Relaxed point defects in TlK2Sc3O6 (C2/m)

Each is one defect in a periodic cell, named by the atoms that it adds and removes. Nearby atoms may have rearranged, and its site needn't be the most stable one. Unless it was free, the lattice is the bulk crystal's, which may come from another functional.

Sc in place of one O atom (K10O29Sc16Tl5, charge -1, atomic moments summing to 1.6 μB), loosely relaxed in r2SCAN:
60
Lattice="0 -9.7012 0 7.4683 0 -6.1977 6.5351 -4.8506 6.1972" pbc="T T T"
Tl 7.658 -9.609 -5.532
O 5.632 -9.73 -4.186
O 5.605 -6.423 -4.238
O 5.635 -3.226 -4.166
O 8.383 -4.798 -3.999
O 8.416 -1.689 -3.991
Sc 6.497 -4.824 -3.073
Sc 6.414 -8.085 -3.047
Sc 9.352 -3.238 -2.99
Sc 6.483 -1.649 -2.995
Sc 9.331 -9.87 -2.807
Sc 9.269 -6.263 -2.762
O 4.573 -8.078 -2.227
O 7.433 -9.649 -2.071
O 10.18 -8.054 -2.088
O 4.624 -4.868 -2.118
O 4.567 -1.631 -2.119
O 7.36 -6.535 -2.041
O 7.368 -3.223 -1.934
O 10.27 -11.401 -1.83
O 10.332 -4.764 -1.837
K 2.454 -8.249 -0.843
K 11.337 -12.951 0.014
K 8.218 -11.263 -0.002
K 13.934 -11.25 -0.045
K 8.296 -8.102 -0.029
K 5.565 -6.397 -0.038
K 11.357 -6.447 0.002
K 0.098 -3.175 0.048
K 5.42 -3.188 -0.007
K 2.746 -1.71 -0.032
Tl 2.739 -5.095 0.147
Tl 8.378 -4.809 0.099
Tl 11.179 -9.652 0.211
Tl 5.297 -9.497 0.162
Sc 2.796 -7.941 1.529
O 9.321 -12.928 1.84
O 9.375 -6.549 1.847
O 9.324 -9.686 1.896
O 6.438 -11.345 2.006
O 6.467 -8.102 1.994
O 6.409 -4.833 1.957
O 3.682 -9.753 2.249
O 3.726 -3.213 2.184
O 3.778 -6.392 2.309
Sc 7.386 -12.939 2.907
Sc 10.247 -4.919 2.908
Sc 10.242 -11.292 2.978
Sc 7.459 -9.704 3.024
Sc 7.439 -6.505 3.011
Sc 10.226 -8.089 3.065
Sc 4.684 -11.348 3.179
Sc 4.724 -4.818 3.238
Sc 4.801 -8.102 3.336
O 8.406 -4.957 3.789
O 8.375 -11.292 3.914
O 8.375 -8.075 4.02
O 5.693 -12.899 4.174
O 5.71 -9.703 4.208
O 5.687 -6.51 4.177

Sc in place of one O atom (K10O29Sc16Tl5, charge +2, atomic moments summing to 0.8 μB), loosely relaxed in r2SCAN:
60
Lattice="0 -9.7012 0 7.4683 0 -6.1977 6.5351 -4.8506 6.1972" pbc="T T T"
Sc 7.606 -9.675 -4.469
O 5.591 -6.434 -4.073
O 8.376 -4.844 -4.107
O 5.616 -3.218 -4.082
O 8.448 -1.683 -4.142
O 5.615 -9.672 -4.046
Sc 9.382 -6.4 -3.07
Sc 3.69 -3.225 -3.051
Sc 9.378 -3.246 -3.091
Sc 3.678 -6.427 -3.05
Sc 6.555 -4.834 -3.035
Sc 6.369 -7.921 -2.789
Sc 6.41 -1.738 -2.827
Sc 9.645 -9.703 -2.73
O 7.575 -9.643 -2.201
O 10.346 -4.854 -2.088
O 10.37 -11.434 -1.967
O 4.541 -8.032 -1.982
O 10.338 -7.975 -2.006
O 7.487 -6.449 -1.958
O 4.643 -4.832 -1.99
O 4.584 -1.627 -1.984
O 7.474 -3.225 -1.939
K 11.29 -12.95 0.038
K 8.452 -11.288 -0.011
K 13.971 -11.268 -0.028
K 2.807 -8.084 -0.01
K 8.453 -8.071 -0.009
K 13.985 -8.027 -0.016
K 5.554 -6.427 0.012
K 11.286 -6.427 0.014
Tl 2.736 -4.826 -0.012
Tl 8.451 -4.831 -0.019
K 5.547 -3.224 0.004
K 2.765 -1.552 -0.004
Tl 5.613 -9.687 0.278
Tl 11.243 -9.68 0.393
O 6.545 -11.287 1.948
O 6.547 -8.091 1.938
O 6.548 -4.829 1.895
O 9.382 -12.891 1.977
O 9.344 -9.675 2.022
O 3.703 -6.466 1.975
O 9.395 -6.478 1.985
O 3.718 -3.208 1.97
O 3.777 -9.71 2.09
Sc 7.519 -12.883 2.901
Sc 7.511 -6.488 2.91
Sc 4.637 -4.841 2.915
Sc 4.714 -11.326 3.104
Sc 7.467 -9.68 3.112
Sc 4.712 -8.055 3.097
Sc 10.254 -4.838 3.083
O 5.638 -12.942 4.02
O 5.647 -6.446 3.994
O 8.381 -4.85 4.011
O 8.348 -11.325 4.109
O 5.641 -9.682 4.115
O 8.36 -8.035 4.116
Tl 6.541 -4.765 5.364

Sc in place of one O atom (K10O29Sc16Tl5, charge +4, atomic moments summing to 0.5 μB), loosely relaxed in r2SCAN:
60
Lattice="0 -9.7012 0 7.4683 0 -6.1977 6.5351 -4.8506 6.1972" pbc="T T T"
K 7.48 -6.433 -6.106
K 7.489 -3.148 -6.13
Sc 7.545 -9.629 -4.455
O 8.447 -1.57 -4.059
O 5.631 -9.589 -4.017
O 8.442 -7.985 -4.011
O 5.637 -3.116 -4.042
O 5.691 -6.438 -3.928
O 8.344 -4.842 -3.949
Sc 9.509 -6.383 -3.122
Sc 6.472 -4.686 -3.071
Sc 9.384 -3.217 -3.041
Sc 9.619 -9.638 -2.707
Sc 6.294 -7.962 -2.734
Sc 6.393 -1.682 -2.697
O 7.522 -9.628 -2.116
O 4.627 -4.774 -1.966
O 10.355 -4.796 -2.032
O 4.561 -1.571 -1.953
O 10.339 -11.31 -1.885
O 4.539 -8.012 -1.922
O 10.354 -7.962 -1.887
O 7.441 -3.186 -1.877
Tl 8.342 -4.934 -0.255
Tl 2.741 -4.781 -0.257
K 2.764 -8.055 0.045
K 11.226 -12.92 0.065
K 8.428 -11.297 0.06
K 8.441 -8.112 0.089
K 5.476 -6.405 0.102
K 11.252 -6.368 0.069
K 5.52 -3.194 0.082
K 2.785 -1.544 0.054
Tl 11.271 -9.663 0.247
Tl 5.581 -9.656 0.347
O 9.388 -12.86 2.033
O 6.524 -11.238 2.021
O 6.528 -8.055 2.015
O 9.376 -6.424 2.022
O 6.535 -4.789 1.958
O 9.349 -9.649 2.057
O 3.748 -6.455 2.054
O 3.709 -3.124 2.078
O 3.745 -9.634 2.17
Sc 7.514 -12.844 2.913
Sc 7.5 -6.445 2.921
Sc 4.639 -4.761 2.946
Sc 10.192 -14.508 3.115
Sc 10.214 -11.24 3.143
Sc 7.463 -9.653 3.15
Sc 10.207 -8.018 3.136
Sc 4.709 -11.274 3.181
Sc 4.745 -8.031 3.191
O 5.65 -12.905 4.092
O 5.654 -6.377 4.096
O 8.365 -4.798 4.07
O 8.376 -11.28 4.161
O 5.651 -9.645 4.211
O 8.373 -8.003 4.154
Tl 6.544 -4.791 5.352

Sc in place of one O atom (K10O29Sc16Tl5, charge -2, atomic moments summing to 0.8 μB), loosely relaxed in r2SCAN:
60
Lattice="0 -9.7012 0 7.4683 0 -6.1977 6.5351 -4.8506 6.1972" pbc="T T T"
Tl 7.711 -9.555 -5.503
O 5.593 -6.414 -4.249
O 5.636 -3.219 -4.157
O 5.604 -9.764 -4.147
O 8.37 -4.779 -3.97
O 8.407 -1.714 -3.956
Sc 6.404 -8.093 -3.065
Sc 6.49 -4.826 -3.07
Sc 9.354 -3.238 -2.968
Sc 6.478 -1.649 -2.978
Sc 9.346 -9.86 -2.833
Sc 9.275 -6.292 -2.83
O 4.55 -8.071 -2.231
O 7.45 -9.636 -2.094
O 10.174 -8.052 -2.064
O 7.367 -6.544 -2.064
O 4.621 -4.873 -2.139
O 4.551 -1.639 -2.103
O 7.35 -3.228 -1.903
O 10.267 -11.395 -1.802
O 10.329 -4.802 -1.849
K 2.343 -8.221 -0.871
K 5.549 -6.386 -0.054
K 11.353 -12.981 0.022
K 8.202 -11.249 -0.011
K 13.92 -11.242 -0.037
K 8.278 -8.095 -0.042
K 11.372 -6.433 0.018
K 5.387 -3.199 0.002
K 2.748 -1.747 0.004
Tl 5.243 -9.487 0.107
Tl 8.374 -4.815 0.065
K 0.119 -3.16 0.069
Tl 11.181 -9.645 0.2
Tl 2.716 -5.117 0.181
Sc 2.882 -7.953 1.469
O 9.323 -12.931 1.817
O 9.379 -6.55 1.834
O 9.329 -9.675 1.866
O 6.399 -4.834 1.943
O 6.424 -11.345 1.994
O 6.44 -8.092 1.999
O 3.741 -3.201 2.249
O 3.75 -9.727 2.322
O 3.846 -6.446 2.329
Sc 7.385 -12.935 2.873
Sc 10.238 -4.921 2.914
Sc 10.24 -11.291 2.967
Sc 7.457 -9.693 3.001
Sc 7.436 -6.503 2.996
Sc 10.223 -8.09 3.068
Sc 4.701 -11.342 3.205
Sc 4.733 -4.82 3.245
Sc 4.82 -8.107 3.399
O 8.396 -4.955 3.762
O 8.369 -11.278 3.859
O 8.365 -8.066 3.978
O 5.725 -12.904 4.171
O 5.75 -9.706 4.237
O 5.709 -6.503 4.204

Sc in place of one K atom (K9O30Sc16Tl5, charge +2), loosely relaxed in r2SCAN:
60
Lattice="0 -9.7012 0 7.4683 0 -6.1977 6.5351 -4.8506 6.1972" pbc="T T T"
Tl 7.474 -9.677 -5.984
O 8.365 -8.005 -4.331
O 5.578 -6.47 -4.253
O 8.381 -4.86 -4.3
O 5.603 -9.701 -4.18
O 5.593 -3.225 -4.188
O 8.413 -1.607 -4.176
Sc 6.556 -8.075 -3.168
Sc 9.297 -6.488 -3.19
Sc 6.54 -4.831 -3.175
Sc 3.826 -6.473 -3.079
Sc 9.343 -3.212 -3.148
Sc 6.532 -1.626 -3.12
Sc 9.371 -9.725 -3.047
Sc 3.728 -3.223 -3.045
O 10.237 -11.335 -2.051
O 7.469 -9.675 -2.07
O 10.222 -8.05 -2.09
O 7.479 -6.454 -2.091
O 4.732 -4.873 -2.058
O 10.217 -4.857 -2.065
O 7.483 -3.255 -2.072
O 4.72 -8.066 -2.042
O 4.695 -1.609 -2.013
Tl 8.384 -4.867 -0.353
Tl 5.64 -9.703 -0.27
K 11.1 -12.97 0.021
K 8.391 -11.332 0.029
K 2.896 -8.152 0.024
K 8.409 -8.069 0.019
K 5.636 -6.461 0.033
K 11.165 -6.47 -0.004
K 5.622 -3.248 0.04
K 2.821 -1.593 -0.006
Tl 2.797 -4.838 0.082
Tl 11.198 -9.7 0.213
O 3.775 -6.468 2.036
O 9.333 -12.865 2.111
O 6.549 -11.337 2.101
O 3.76 -9.7 2.113
O 9.32 -9.747 2.108
O 6.525 -8.108 2.12
O 9.338 -6.502 2.074
O 6.473 -4.819 2.145
O 3.793 -3.233 2.082
Sc 7.507 -12.989 3.048
Sc 4.635 -11.313 3.044
Sc 7.482 -9.661 3.055
Sc 4.631 -8.028 3.096
Sc 7.477 -6.462 3.147
Sc 4.641 -4.913 3.135
Sc 10.24 -4.867 3.064
O 8.408 -8.085 4.196
O 5.543 -6.488 4.183
O 8.445 -4.852 4.154
O 5.664 -12.716 4.422
O 5.748 -9.903 4.428
O 8.17 -11.365 4.458
Sc 6.531 -11.346 5.545
K 6.528 -7.998 6.189

Sc in place of one K atom (K9O30Sc16Tl5, charge +1, atomic moments summing to 0.6 μB), loosely relaxed in r2SCAN:
60
Lattice="0 -9.7012 0 7.4683 0 -6.1977 6.5351 -4.8506 6.1972" pbc="T T T"
Tl 7.453 -9.606 -5.844
O 8.38 -8.066 -4.171
O 8.405 -4.839 -4.172
O 8.387 -1.593 -4.183
O 5.616 -9.697 -4.148
O 5.617 -3.227 -4.144
O 5.529 -6.521 -4.02
Sc 9.319 -6.47 -3.125
Sc 6.525 -4.855 -3.136
Sc 3.726 -3.247 -3.056
Sc 9.325 -3.216 -3.112
Sc 6.536 -1.629 -3.073
Sc 9.358 -9.691 -3.032
Sc 6.518 -8.079 -3.049
Sc 3.761 -6.466 -2.985
O 10.288 -11.346 -2.108
O 10.273 -8.042 -2.097
O 7.487 -9.704 -2.005
O 4.66 -8.107 -1.956
O 7.495 -6.463 -2.015
O 4.702 -4.843 -1.994
O 10.268 -4.838 -2.02
O 7.488 -3.233 -2.026
O 4.676 -1.623 -2.016
Tl 8.407 -4.866 -0.258
Tl 5.638 -9.719 -0.169
K 2.765 -1.599 -0.062
K 8.489 -11.3 0.014
K 2.814 -8.128 0.021
K 8.511 -8.114 0.023
K 5.628 -6.455 0.041
K 11.208 -6.514 0.001
K 5.605 -3.265 -0.012
K 11.136 -12.942 0.057
Tl 11.403 -9.793 0.209
Tl 2.736 -4.861 0.195
O 6.563 -11.354 1.985
O 3.711 -9.68 2.032
O 6.535 -8.07 2.026
O 3.755 -6.447 2.029
O 3.741 -3.26 1.999
O 9.354 -12.881 2.101
O 9.331 -9.755 2.134
O 9.358 -6.493 2.056
O 6.47 -4.826 2.089
Sc 4.598 -11.311 2.901
Sc 7.508 -12.992 2.983
Sc 7.487 -9.635 2.962
Sc 4.65 -8.049 3.077
Sc 7.482 -6.452 3.116
Sc 4.666 -4.894 3.149
Sc 10.241 -4.87 3.089
O 8.372 -8.073 4.148
O 8.419 -4.848 4.131
O 5.707 -9.825 4.158
O 5.567 -6.495 4.156
O 5.601 -12.74 4.251
O 8.207 -11.352 4.334
Sc 6.435 -11.283 5.29
K 6.54 -7.997 6.179

Sc in place of one Tl atom (K10O30Sc16Tl4, charge +2), loosely relaxed in r2SCAN:
60
Lattice="0 -9.7012 0 7.4683 0 -6.1977 6.5351 -4.8506 6.1972" pbc="T T T"
Sc 7.396 -9.559 -5.79
O 5.798 -9.65 -4.571
O 8.254 -1.337 -4.606
O 8.274 -8.214 -4.54
O 5.555 -6.433 -4.221
O 8.412 -4.829 -4.189
O 5.57 -3.248 -4.241
Sc 9.326 -9.681 -3.154
Sc 6.516 -8.016 -3.205
Sc 6.547 -1.639 -3.246
Sc 9.376 -6.4 -3.138
Sc 6.57 -4.829 -3.095
Sc 9.414 -3.329 -3.104
O 10.157 -11.296 -2.16
O 7.428 -9.687 -2.174
O 10.158 -8.069 -2.161
O 7.471 -6.528 -2.179
O 7.488 -3.126 -2.202
O 4.724 -8.134 -2.105
O 4.733 -1.576 -2.143
O 10.252 -4.862 -2.043
O 4.69 -4.843 -2.046
Tl 5.649 -9.712 -0.395
Tl 2.846 -4.852 -0.196
K 11.071 -12.855 -0.084
K 8.365 -8.058 -0.055
K 11.109 -6.492 -0.088
K 8.356 -11.335 -0.05
K 2.917 -8.056 0.03
K 5.64 -6.471 0.034
K 2.894 -1.67 0.02
K 5.64 -3.229 0.082
Tl 11.161 -9.676 0.194
Tl 8.354 -4.84 0.422
O 3.722 -9.687 2.003
O 9.323 -9.72 2.013
O 9.313 -6.443 2.035
O 9.292 -12.974 2.091
O 6.564 -8.05 2.091
O 3.809 -6.446 2.087
O 6.525 -11.449 2.221
O 6.565 -4.848 2.184
O 3.866 -3.238 2.181
Sc 4.595 -11.174 3.035
Sc 10.256 -11.305 3.086
Sc 7.431 -9.727 3.065
Sc 4.678 -8.074 3.112
Sc 10.269 -8.101 3.074
Sc 10.173 -4.865 3.143
Sc 7.451 -6.524 3.23
Sc 4.723 -4.898 3.216
Sc 7.453 -12.967 3.335
O 5.596 -9.703 4.141
O 8.459 -11.305 4.234
O 8.451 -8.119 4.185
O 5.621 -6.526 4.296
O 8.503 -4.907 4.315
O 5.87 -13.356 4.777
K 6.515 -11.175 6.17
K 6.542 -8.136 6.163

Tl in place of one O atom (K10O29Sc15Tl6, charge +1, atomic moments summing to 1.4 μB), loosely relaxed in r2SCAN:
60
Lattice="0 -9.7012 0 7.4683 0 -6.1977 6.5351 -4.8506 6.1972" pbc="T T T"
K 7.469 -3.161 -6.161
Tl 8.217 -8.406 -4.738
O 5.56 -6.417 -4.094
O 8.403 -4.863 -4.106
O 5.625 -3.228 -4.119
O 5.604 -9.686 -4.021
O 8.448 -1.648 -4.001
Sc 3.737 -0.033 -3.1
Sc 6.542 -4.847 -3.031
Sc 3.737 -3.207 -3.001
Sc 9.326 -3.243 -3.032
Sc 6.563 -1.589 -3.039
Sc 9.397 -6.362 -2.944
Sc 9.48 -9.875 -2.797
Sc 6.358 -8.084 -2.808
O 10.254 -8.054 -2.06
O 4.555 -8.04 -2.036
O 7.478 -6.504 -2.001
O 10.354 -4.87 -2.009
O 4.66 -4.843 -1.997
O 7.471 -3.243 -1.963
O 4.629 -1.622 -2.002
O 10.372 -11.46 -1.934
O 7.521 -9.686 -1.942
K 3.058 -8.008 -0.168
K 8.448 -11.338 0.015
K 8.451 -8.063 -0.004
K 5.614 -6.414 -0.006
K 5.569 -3.216 -0.045
K 11.329 -12.953 0.09
K 11.248 -6.463 0.05
Tl 8.437 -4.819 0.108
K 2.737 -1.541 0.06
Tl 5.642 -9.741 0.233
Tl 2.744 -4.83 0.206
Tl 11.191 -9.663 0.412
O 6.542 -8.086 1.925
O 6.529 -4.842 1.937
O 9.35 -12.927 1.994
O 6.536 -11.321 1.964
O 9.345 -9.668 2.021
O 3.668 -6.455 1.986
O 9.371 -6.483 2.01
O 3.723 -3.245 1.997
O 3.734 -9.768 2.097
Sc 7.506 -12.906 3.005
Sc 7.488 -6.51 2.971
Sc 4.667 -4.846 2.979
Sc 4.699 -11.337 3.089
Sc 10.23 -11.271 3.12
Sc 7.478 -9.669 3.083
Sc 4.635 -8.119 3.077
O 5.593 -6.512 4.003
O 5.631 -12.966 4.086
O 8.356 -11.314 4.095
O 5.628 -9.662 4.051
O 8.354 -8.041 4.12
O 8.363 -4.864 4.083
Tl 6.473 -4.958 5.536
K 6.425 -11.015 5.964

Tl in place of one O atom (K10O29Sc15Tl6, charge +3), loosely relaxed in r2SCAN:
60
Lattice="0 -9.7012 0 7.4683 0 -6.1977 6.5351 -4.8506 6.1972" pbc="T T T"
K 7.47 -3.182 -6.164
Tl 7.913 -8.99 -4.649
O 5.618 -6.504 -4.063
O 8.392 -4.863 -4.129
O 5.638 -3.218 -4.12
O 5.679 -9.62 -4.029
O 8.447 -1.515 -4.034
Sc 3.748 -3.21 -3.052
Sc 9.348 -3.248 -3.103
Sc 9.415 -6.347 -3.001
Sc 6.564 -4.846 -3.047
Sc 6.532 -1.623 -2.964
Sc 9.548 -9.874 -2.658
Sc 6.296 -8.012 -2.701
O 10.345 -4.843 -2.077
O 10.252 -8.032 -2.046
O 7.503 -6.494 -2.008
O 4.659 -4.842 -2.009
O 7.496 -3.223 -2.003
O 4.643 -1.606 -2.034
O 10.371 -11.486 -1.915
O 7.526 -9.653 -1.94
O 4.509 -8.045 -1.943
K 2.851 -8.052 -0.081
Tl 2.762 -4.815 -0.111
K 5.581 -3.203 -0.051
K 8.431 -11.329 0.036
K 8.461 -8.063 0.011
K 11.256 -6.454 0.034
K 5.574 -6.427 0.021
Tl 8.428 -4.826 -0.012
K 2.775 -1.563 0.025
K 11.281 -12.969 0.059
Tl 5.602 -9.709 0.247
Tl 11.233 -9.694 0.403
O 6.536 -4.846 1.916
O 9.373 -12.922 2.001
O 6.528 -11.307 1.971
O 9.353 -9.683 2.03
O 6.528 -8.096 1.952
O 3.674 -6.497 1.983
O 9.389 -6.465 1.995
O 3.72 -3.206 1.974
O 3.661 -9.74 2.145
Sc 7.51 -12.899 2.922
Sc 7.513 -6.525 2.901
Sc 4.626 -4.839 2.865
Sc 4.705 -11.338 3.097
Sc 10.214 -11.279 3.12
Sc 7.46 -9.676 3.095
Sc 4.633 -8.118 3.095
Sc 10.257 -4.87 3.092
O 5.599 -6.476 4.024
O 5.633 -12.978 4.058
O 8.353 -11.328 4.116
O 5.628 -9.691 4.1
O 8.372 -8.037 4.113
O 8.372 -4.861 4.058
Tl 6.473 -4.963 5.291
K 6.478 -11.199 6.069

Tl in place of one O atom (K10O29Sc15Tl6, charge -1, atomic moments summing to 1.4 μB), loosely relaxed in r2SCAN:
60
Lattice="0 -9.7012 0 7.4683 0 -6.1977 6.5351 -4.8506 6.1972" pbc="T T T"
Tl 8.506 -7.839 -4.824
O 5.589 -6.398 -4.17
O 5.567 -9.734 -4.061
O 5.633 -3.212 -4.131
O 8.41 -4.765 -3.969
O 8.441 -1.681 -4.003
Sc 6.433 -8.118 -2.971
Sc 6.545 -4.841 -3.033
Sc 3.726 -3.219 -3.028
Sc 9.354 -3.207 -2.987
Sc 6.555 -1.614 -3.047
Sc 9.403 -9.802 -2.947
Sc 9.399 -6.324 -2.778
O 4.625 -8.014 -2.118
O 4.655 -4.852 -2.066
O 7.513 -9.683 -1.988
O 10.275 -8.046 -1.994
O 7.442 -6.493 -1.965
O 4.611 -1.636 -1.995
O 10.364 -11.336 -1.927
O 10.396 -4.788 -1.901
O 7.419 -3.205 -1.913
K 13.599 -11.061 -0.379
K 3.183 -8.405 -0.266
K 8.461 -11.358 -0.011
K 8.404 -8.045 -0.016
K 5.536 -6.427 -0.019
K 11.286 -6.446 0.048
K 5.432 -3.33 -0.014
K 0.039 -3.232 0.015
K 2.745 -1.775 0.05
K 11.3 -12.95 0.078
Tl 5.741 -9.817 0.192
Tl 8.386 -4.828 0.192
Tl 11.127 -9.587 0.335
Tl 2.516 -5.278 0.305
O 6.535 -11.345 1.93
O 6.541 -8.056 1.891
O 9.353 -12.942 1.97
O 3.724 -9.745 2.028
O 9.341 -9.654 1.958
O 9.374 -6.483 1.986
O 6.528 -4.837 1.969
O 3.769 -6.404 2.104
O 3.722 -3.211 2.1
Sc 4.669 -11.321 3.045
Sc 7.481 -9.661 3.039
Sc 7.456 -6.486 3.045
Sc 7.49 -12.917 3.073
Sc 10.254 -11.281 3.087
Sc 4.644 -8.065 3.061
Sc 10.269 -4.894 3.063
Sc 4.705 -4.82 3.1
O 8.374 -11.291 4.007
O 5.644 -9.615 3.977
O 5.644 -12.905 4.093
O 8.363 -8.058 4.076
O 5.625 -6.526 4.057
O 8.4 -4.878 4.071
Tl 6.562 -4.914 5.982

Tl in place of one O atom (K10O29Sc15Tl6, charge -3), loosely relaxed in r2SCAN:
60
Lattice="0 -9.7012 0 7.4683 0 -6.1977 6.5351 -4.8506 6.1972" pbc="T T T"
Tl 7.462 -0.162 -6.166
Tl 8.499 -7.841 -4.829
O 5.524 -6.332 -4.197
O 5.622 -3.21 -4.121
O 5.539 -9.765 -4.038
O 8.441 -1.719 -3.954
O 8.392 -4.704 -3.921
Sc 9.398 -9.781 -3.032
Sc 6.442 -8.116 -3.05
Sc 6.533 -4.835 -3.025
Sc 3.715 -3.215 -3.035
Sc 9.385 -3.208 -2.958
Sc 6.554 -1.619 -3.044
Sc 9.353 -6.362 -2.817
O 4.607 -7.995 -2.14
O 4.639 -4.842 -2.063
O 7.527 -9.666 -2.037
O 10.293 -8.047 -2.013
O 7.406 -6.479 -1.952
O 4.58 -1.644 -1.986
O 10.408 -11.329 -1.921
O 10.408 -4.798 -1.908
O 7.377 -3.199 -1.864
K 13.559 -11.107 -0.416
K 3.18 -8.5 -0.288
K 8.405 -8.051 -0.052
K 8.485 -11.345 -0.036
K 11.25 -6.473 0.011
K 5.506 -6.448 -0.039
K 5.382 -3.357 0.004
K 0.032 -3.301 -0.015
K 2.712 -1.827 0.049
K 11.325 -12.976 0.072
Tl 5.756 -9.836 0.182
Tl 8.379 -4.825 0.168
Tl 11.128 -9.586 0.343
Tl 2.458 -5.363 0.35
O 6.558 -8.071 1.848
O 9.356 -12.937 1.947
O 6.551 -11.35 1.894
O 9.33 -9.647 1.936
O 6.538 -4.843 1.944
O 3.785 -9.78 1.972
O 9.374 -6.496 1.969
O 3.833 -6.373 2.076
O 3.717 -3.212 2.114
Sc 4.67 -11.326 3.033
Sc 7.475 -9.663 3.02
Sc 4.633 -8.067 3.018
Sc 7.478 -12.936 3.079
Sc 10.252 -11.282 3.086
Sc 7.446 -6.481 3.051
Sc 10.256 -4.886 3.052
Sc 4.715 -4.84 3.138
O 5.654 -12.896 4.045
O 8.357 -11.29 3.983
O 5.652 -9.611 3.956
O 5.622 -6.573 3.991
O 8.403 -4.881 4.018
O 8.358 -8.065 4.051

Tl in place of one O atom (K10O29Sc15Tl6, charge +2, atomic moments summing to 0.7 μB), loosely relaxed in r2SCAN:
60
Lattice="0 -9.7012 0 7.4683 0 -6.1977 6.5351 -4.8506 6.1972" pbc="T T T"
K 7.467 -3.176 -6.14
Tl 8.028 -8.753 -4.702
O 5.546 -6.436 -4.066
O 8.38 -4.877 -4.12
O 5.622 -3.23 -4.113
O 5.616 -9.682 -4.025
O 8.429 -1.64 -4.018
Sc 9.333 -3.257 -3.089
Sc 9.405 -6.367 -3.007
Sc 6.549 -4.845 -3.034
Sc 3.744 -3.204 -3.025
Sc 6.551 -1.601 -3.008
Sc 9.539 -9.891 -2.769
Sc 6.294 -8.025 -2.788
O 10.248 -8.058 -2.077
O 10.342 -4.881 -2.053
O 7.547 -9.64 -2.019
O 4.513 -8.046 -1.984
O 7.485 -6.509 -2.023
O 4.639 -4.84 -1.978
O 7.478 -3.245 -1.968
O 4.633 -1.617 -2.008
O 10.378 -11.486 -1.939
K 2.916 -8.03 -0.119
Tl 2.764 -4.807 -0.058
K 8.44 -11.319 0.007
K 8.446 -8.07 -0.02
K 11.246 -6.456 0.047
K 5.593 -6.435 0.01
Tl 8.433 -4.823 -0.007
K 5.579 -3.204 -0.042
K 11.3 -12.962 0.077
K 2.759 -1.552 0.059
Tl 5.619 -9.719 0.247
Tl 11.203 -9.677 0.408
O 6.529 -4.857 1.925
O 9.354 -12.918 1.99
O 6.539 -11.31 1.967
O 9.337 -9.675 2.033
O 6.53 -8.087 1.961
O 3.69 -6.493 1.987
O 9.375 -6.487 2.006
O 3.73 -3.231 1.982
O 3.756 -9.764 2.113
Sc 7.507 -12.91 2.94
Sc 7.51 -6.517 2.93
Sc 4.634 -4.846 2.908
Sc 4.715 -11.35 3.102
Sc 10.203 -11.275 3.122
Sc 7.464 -9.673 3.098
Sc 4.642 -8.126 3.101
Sc 10.269 -4.882 3.091
O 5.64 -12.982 4.066
O 8.341 -11.327 4.122
O 5.637 -9.682 4.103
O 8.364 -8.041 4.134
O 5.603 -6.477 4.065
O 8.367 -4.857 4.06
Tl 6.484 -4.971 5.375
K 6.454 -11.124 6.041

Tl in place of one O atom (K10O29Sc15Tl6, charge -2, atomic moments summing to 0.7 μB), loosely relaxed in r2SCAN:
60
Lattice="0 -9.7012 0 7.4683 0 -6.1977 6.5351 -4.8506 6.1972" pbc="T T T"
Tl 7.463 -0.166 -6.168
Tl 8.515 -7.784 -4.818
O 5.584 -6.38 -4.18
O 5.557 -9.737 -4.066
O 5.63 -3.213 -4.127
O 8.453 -1.681 -3.986
O 8.406 -4.717 -3.924
Sc 6.556 -1.614 -3.052
Sc 9.399 -9.772 -2.987
Sc 6.449 -8.114 -3.012
Sc 6.548 -4.829 -3.019
Sc 3.723 -3.215 -3.034
Sc 9.378 -3.195 -2.969
Sc 9.376 -6.327 -2.759
O 4.632 -8.006 -2.124
O 4.652 -4.846 -2.071
O 7.517 -9.669 -2.013
O 10.289 -8.035 -1.992
O 7.427 -6.479 -1.951
O 4.602 -1.637 -2.001
O 10.382 -11.313 -1.922
O 10.422 -4.767 -1.903
O 7.397 -3.183 -1.894
K 3.164 -8.439 -0.295
K 8.464 -11.348 -0.022
K 8.4 -8.051 -0.03
K 11.262 -6.468 0.021
K 5.525 -6.433 -0.026
K 0.036 -3.297 -0.008
K 5.407 -3.339 -0.004
K 2.725 -1.801 0.036
K 11.33 -12.965 0.067
Tl 5.728 -9.815 0.209
Tl 8.389 -4.82 0.213
Tl 11.134 -9.595 0.343
Tl 2.493 -5.307 0.354
O 6.544 -11.341 1.918
O 9.344 -9.655 1.948
O 6.554 -8.066 1.869
O 9.361 -12.938 1.964
O 3.733 -9.748 1.996
O 9.374 -6.485 1.976
O 6.546 -4.83 1.96
O 3.82 -6.38 2.085
O 3.723 -3.193 2.108
Sc 4.666 -11.316 3.041
Sc 7.482 -9.662 3.031
Sc 4.64 -8.053 3.041
Sc 7.482 -12.929 3.099
Sc 10.258 -11.284 3.09
Sc 7.45 -6.477 3.062
Sc 10.268 -4.889 3.059
Sc 4.714 -4.826 3.122
O 8.376 -11.29 4.001
O 5.65 -9.61 3.963
O 5.62 -6.547 4.008
O 5.646 -12.893 4.074
O 8.365 -8.061 4.06
O 8.412 -4.883 4.054
K 6.11 -11.094 5.794
